Relaxed structures from a DFT study of these cases:
- a top Hf atom (originally bonded to 4 O and 3 Cl) carrying 2 hfac (the surface has 2 Cl fewer) on chlorinated monoclinic HfO2(-111), with 9.2 Cl per nm²
- a top Hf atom (originally bonded to 4 O and 3 Cl) carrying 3 hfac (the surface has 3 Cl fewer) on chlorinated monoclinic HfO2(-111), with 9.2 Cl per nm²
- the reaction Hf(hfac)2* + Cl* + Hhfac(g) → Hf(hfac)3* + HCl(g) at a top Hf atom (originally bonded to 4 O and 3 Cl) on chlorinated monoclinic HfO2(-111), with 9.2 Cl per nm²
- the reaction Hf(hfac)3* + Cl* → Hf vacancy + HfCl(hfac)3(g) at a top Hf atom (originally bonded to 4 O and 3 Cl) on chlorinated monoclinic HfO2(-111), with 9.2 Cl per nm²
- the reaction Hf* + 4 Cl* → Hf vacancy + HfCl4(g) at a top Hf atom (originally bonded to 4 O and 3 Cl) on chlorinated monoclinic HfO2(-111), with 9.2 Cl per nm²
- the reaction Hf* + 4 Cl* + 3 Hhfac(g) → Hf vacancy + HfCl(hfac)3(g) + 3 HCl(g) at a top Hf atom (originally bonded to 4 O and 3 Cl) on chlorinated monoclinic HfO2(-111), with 9.2 Cl per nm²

They can include metastable forms and reference structures, such as a clean host or a free molecule. Learned potentials proposed many of the starting structures, and made any amorphous part.

A slab (C15Cl21F18H3Hf36O66), relaxed in r2SCAN+rVV10 with the first 42 atoms held:
159
Lattice="11.8704 0 0 -4.9449 11.0328 0 0 0 30" pbc="T T F"
Cl 4.511 2.11 6
Cl -1.092 5.788 6.001
Cl 5.171 9.465 6
Cl -0.351 2.509 6.469
Cl 5.913 6.187 6.468
Cl 0.31 9.863 6.469
Cl 7.944 3.608 6.684
Cl 2.34 7.286 6.684
Cl -3.265 10.963 6.684
Cl 7.888 0.628 6.99
Cl 2.283 4.305 6.99
Cl -3.322 7.982 6.99
O 10.39 0.469 8.192
Hf 9.594 2.335 8.177
O 4.785 4.146 8.191
Hf 3.989 6.012 8.177
O -0.821 7.824 8.192
Hf -1.616 9.69 8.177
Hf 3.752 2.41 8.281
Hf -1.853 6.087 8.281
Hf 4.413 9.765 8.281
O 4.139 0.48 8.472
O -1.466 4.158 8.473
O 4.799 7.835 8.473
Hf 6.124 0.074 8.667
Hf 0.519 3.752 8.666
Hf 6.784 7.429 8.666
O 1.78 2.051 8.759
O 8.045 5.729 8.76
O 2.44 9.406 8.759
Hf 0.452 0.42 8.874
Hf 6.717 4.098 8.874
Hf 1.112 7.775 8.874
O 5.896 2.092 9.122
O 0.29 5.77 9.121
O 6.556 9.447 9.121
O -0.585 2.196 9.509
O 5.681 5.873 9.509
O 0.076 9.551 9.509
O 8.383 2.891 9.671
O 2.777 6.569 9.671
O -2.828 10.246 9.671
O 3.767 2.925 10.36
O -1.88 6.597 10.421
O 4.45 10.281 10.388
O 6.623 0.192 10.729
O 0.995 3.857 10.728
O 7.287 7.542 10.766
O 0.237 0.273 10.996
O 6.498 3.989 10.965
O 0.881 7.65 11
Hf 5.466 2.006 11.229
Hf -0.203 5.711 11.284
Hf 6.115 9.372 11.277
O 4.85 7.762 11.415
O 4.209 0.408 11.481
O -1.42 4.082 11.506
Hf -0.272 2.291 11.612
Hf 5.97 5.98 11.566
Hf 8.509 3.472 11.705
Hf 2.91 7.197 11.719
Hf 0.401 9.655 11.655
Hf -2.67 10.815 11.692
O 4.058 5.373 11.848
O -1.544 9.04 11.829
Hf 8.388 0.095 11.944
O 9.672 1.693 11.851
Hf 2.784 3.772 11.911
Hf -2.776 7.428 12.051
O 1.781 1.823 12.284
O 2.463 9.212 12.268
O 7.945 5.506 12.404
O 7.218 1.971 12.453
O 1.573 5.574 12.462
O -3.949 9.261 12.58
O 4.512 2.867 12.801
O -1.118 6.53 12.932
O 5.171 10.18 12.886
O -0.154 2.757 13.623
O 0.507 10.075 13.647
O 8.852 3.546 13.839
O 3.031 7.241 13.761
O -2.297 10.985 13.801
O 8.028 0.085 14.021
O 2.528 3.742 14.032
Cl 5.789 6.737 14.005
O -3.213 7.323 14.254
Hf 1.533 1.684 14.405
Hf 7.85 5.345 14.518
Hf 1.893 5.715 14.523
Hf 2.248 9.035 14.481
O 0.26 0.11 14.568
Hf 7.627 1.994 14.701
Hf 4.537 3.163 14.746
O 6.455 3.881 14.657
Hf -3.415 9.385 14.685
Hf 5.112 10.659 14.837
O 5.675 1.446 14.917
O 0.081 5.073 15.011
O 0.911 7.475 15.009
O -1.454 8.933 14.967
Hf -1.286 3.487 15.107
Hf -1.086 6.916 15.11
O 9.711 1.572 15.248
Hf -0.628 10.896 15.154
O 3.301 1.73 15.429
O -2.327 5.202 15.543
O 3.87 9.28 15.519
Cl 6.573 8.963 16.248
Cl 3.687 5.14 16.271
Cl 0.482 2.558 16.65
Cl 1.111 10.006 16.69
Cl -2.56 10.552 16.906
Cl 7.738 2.542 17.068
Cl 7.007 5.922 17.074
Cl -1.2 7.13 17.514
F 4.686 1.662 17.91
F 2.061 7.079 18.524
F 4.916 10.268 18.559
F 11.57 0.439 19.136
C 4.612 1.92 19.23
F -1.289 3.451 19.314
O 5.75 3.973 19.306
C 4.614 3.443 19.419
O 6.156 8.033 19.388
C 5.913 10.377 19.431
Hf 6.578 5.97 19.468
O 4.467 6.227 19.541
C 6.795 9.125 19.478
H 2.477 3.575 19.646
C 3.41 4.112 19.598
O 8.176 4.527 19.632
F 1.059 5.475 19.588
C 3.434 5.498 19.59
C 2.119 6.289 19.597
F 3.489 1.358 19.696
F 5.651 1.353 19.83
C -3.729 9.262 19.754
H -3.265 10.234 19.793
F 9.218 1.852 19.858
O 8.406 6.943 20.099
C -3.016 8.12 20.102
F -0.919 9.244 20.073
C 9.799 2.981 20.281
C 8.686 3.98 20.628
F 2.057 7.056 20.692
F -0.924 7.166 20.705
C -1.614 8.298 20.705
F 5.382 10.538 20.658
F 10.567 2.688 21.341
O 6.478 5.594 21.51
C 8.293 4.132 21.969
F -1.764 8.69 21.991
C 7.214 4.92 22.306
H 8.827 3.602 22.741
C 6.776 5.045 23.766
F 5.504 4.65 23.894
F 6.857 6.323 24.157
F 7.528 4.308 24.589

A slab (C15Cl21F18H3Hf36O66), relaxed in r2SCAN+rVV10 with the first 42 atoms held:
159
Lattice="11.8704 0 0 -4.9449 11.0328 0 0 0 30" pbc="T T F"
Cl 4.511 2.11 6
Cl -1.092 5.788 6.001
Cl 5.171 9.465 6
Cl -0.351 2.509 6.469
Cl 5.913 6.187 6.468
Cl 0.31 9.863 6.469
Cl 7.944 3.608 6.684
Cl 2.34 7.286 6.684
Cl -3.265 10.963 6.684
Cl 7.888 0.628 6.99
Cl 2.283 4.305 6.99
Cl -3.322 7.982 6.99
O 10.39 0.469 8.192
Hf 9.594 2.335 8.177
O 4.785 4.146 8.191
Hf 3.989 6.012 8.177
O -0.821 7.824 8.192
Hf -1.616 9.69 8.177
Hf 3.752 2.41 8.281
Hf -1.853 6.087 8.281
Hf 4.413 9.765 8.281
O 4.139 0.48 8.472
O -1.466 4.158 8.473
O 4.799 7.835 8.473
Hf 6.124 0.074 8.667
Hf 0.519 3.752 8.666
Hf 6.784 7.429 8.666
O 1.78 2.051 8.759
O 8.045 5.729 8.76
O 2.44 9.406 8.759
Hf 0.452 0.42 8.874
Hf 6.717 4.098 8.874
Hf 1.112 7.775 8.874
O 5.896 2.092 9.122
O 0.29 5.77 9.121
O 6.556 9.447 9.121
O -0.585 2.196 9.509
O 5.681 5.873 9.509
O 0.076 9.551 9.509
O 8.383 2.891 9.671
O 2.777 6.569 9.671
O -2.828 10.246 9.671
O 3.769 2.922 10.369
O -1.876 6.591 10.422
O 4.448 10.277 10.377
O 6.624 0.201 10.733
O 0.998 3.858 10.729
O 7.288 7.544 10.758
O 0.235 0.277 10.996
O 6.495 3.984 10.967
O 0.876 7.643 10.996
Hf 5.462 2.009 11.234
Hf -0.188 5.708 11.271
Hf 6.119 9.367 11.263
O 4.847 7.756 11.405
O 4.208 0.408 11.474
O -1.417 4.089 11.506
Hf -0.28 2.295 11.631
Hf 5.966 5.976 11.569
Hf 8.513 3.489 11.706
Hf 2.908 7.192 11.722
Hf 0.396 9.655 11.653
Hf -2.674 10.821 11.696
O 9.664 1.693 11.843
O -1.546 9.039 11.831
Hf 8.388 0.084 11.934
Hf 2.782 3.764 11.925
O 4.057 5.364 11.857
Hf -2.796 7.435 12.035
O 1.777 1.826 12.29
O 2.451 9.202 12.255
O 7.938 5.518 12.395
O 7.222 1.978 12.477
O 1.568 5.565 12.471
O -3.951 9.267 12.561
O 4.519 2.847 12.825
O -1.093 6.556 12.932
O 5.159 10.154 12.862
O -0.161 2.76 13.642
O 0.502 10.093 13.648
O 8.861 3.567 13.82
O 3.006 7.24 13.763
O -2.284 10.984 13.801
O 7.994 0.048 13.997
O 2.536 3.742 14.043
Cl 5.781 6.748 13.993
O -3.209 7.347 14.203
Hf 1.524 1.684 14.414
O 0.271 0.096 14.526
Hf 7.841 5.359 14.547
Hf 1.893 5.697 14.544
Hf 2.239 9.031 14.486
Hf 7.66 1.985 14.633
O 6.465 3.87 14.659
Hf -3.408 9.39 14.683
Hf 4.55 3.174 14.773
Hf 5.13 10.604 14.806
O 5.731 1.468 15.04
Hf -1.085 6.917 15.003
O -1.44 8.938 14.986
O 9.729 1.5 15.087
O 0.092 5.062 15.056
O 0.906 7.467 15.063
Hf -1.327 3.474 15.152
Hf -0.616 10.908 15.159
O 3.321 1.729 15.423
O -2.276 5.268 15.458
O 3.85 9.267 15.525
Cl 6.571 8.994 16.242
Cl 3.69 5.15 16.28
Cl 0.462 2.503 16.645
Cl 1.09 9.997 16.723
Cl 8.357 2.94 16.896
Cl 7.096 6.012 16.947
Cl -2.557 10.589 16.891
Cl -1.695 7.231 17.524
F 5.343 2.343 17.966
F 3.766 7.988 18.515
F 6.753 10.854 18.714
C 5.727 2.582 19.249
Hf 8.19 6.458 19.251
O 7.903 8.54 19.288
C 5.976 4.092 19.42
O 7.173 4.46 19.405
F 6.803 1.857 19.501
F 10.726 2.334 19.466
H 3.861 4.465 19.513
C 4.847 4.902 19.51
O 9.642 4.912 19.468
O 6.092 6.914 19.547
F 0.308 3.944 19.59
C 5.005 6.277 19.553
F 2.627 6.468 19.558
C 3.763 7.18 19.579
F 1.433 0.924 19.674
C -3.387 9.576 19.728
C -4.254 10.842 19.721
F 4.729 2.154 20.037
F 0.811 8.73 20.089
C -0.691 3.331 20.236
O -1.913 7.27 20.342
C -2.132 9.624 20.301
C -1.83 4.321 20.503
C -1.468 8.423 20.548
H -1.695 10.566 20.593
F 3.761 7.936 20.684
F 6.914 10.866 20.87
C -0.035 8.49 21.102
O 7.916 6.115 21.325
F -0.198 2.804 21.361
F 0.318 7.347 21.686
C 9.557 4.46 21.804
F 0.1 9.482 21.994
C 8.527 5.336 22.112
H 9.994 3.867 22.59
F 6.708 5.145 23.591
C 8.016 5.43 23.554
F 8.185 6.675 24.015
F 8.649 4.59 24.378
